Relaxed surfaces of Cd2MnTe3 (P3m1)

Miller indices refer to the conventional cell with roughly a = 4.6 Å, c = 11.2 Å. A slab's termination, or an adsorbate's site, needn't be the most stable one. Unless it was free, the lattice is the bulk crystal's, which may come from another functional.

A (01-14) slab (12 Cd, 6 Mn and 18 Te atoms), relaxed in r2SCAN+rVV10 with the first 12 atoms held:
36
Lattice="4.5665 0 0 0 19.2852 0 0 0 25.9105" pbc="T T F"
Te 0 4.852 11.737
Cd 2.283 3.21 11.794
Mn 2.283 9.64 11.789
Te 0 17.659 11.822
Te 0 11.171 11.901
Cd 2.283 16.023 11.872
Te 2.283 8.066 14.01
Te 2.283 1.588 14.095
Cd 0 6.425 14.068
Mn 0 12.854 14.062
Cd 0 19.237 14.145
Te 2.283 14.385 14.174
Te 0 11.308 7.016
Te 0 17.778 7.004
Te 0 5.028 7.195
Cd 2.283 16.467 7.835
Cd 2.283 10.011 7.857
Mn 2.283 3.908 8.049
Cd 0 19.207 9.418
Te 2.283 1.616 9.466
Mn 0 6.411 9.484
Cd 0 12.676 9.465
Te 2.283 14.346 9.608
Te 2.283 7.927 9.687
Te 0 11.244 16.243
Te 0 4.771 16.357
Cd 2.283 9.572 16.435
Mn 2.283 15.959 16.428
Te 0 17.491 16.364
Cd 2.283 3.096 16.511
Mn 0 0.328 18.013
Cd 0 13.389 17.99
Cd 0 6.919 18.098
Te 2.283 1.498 18.807
Te 2.283 14.698 18.821
Te 2.283 8.246 18.899
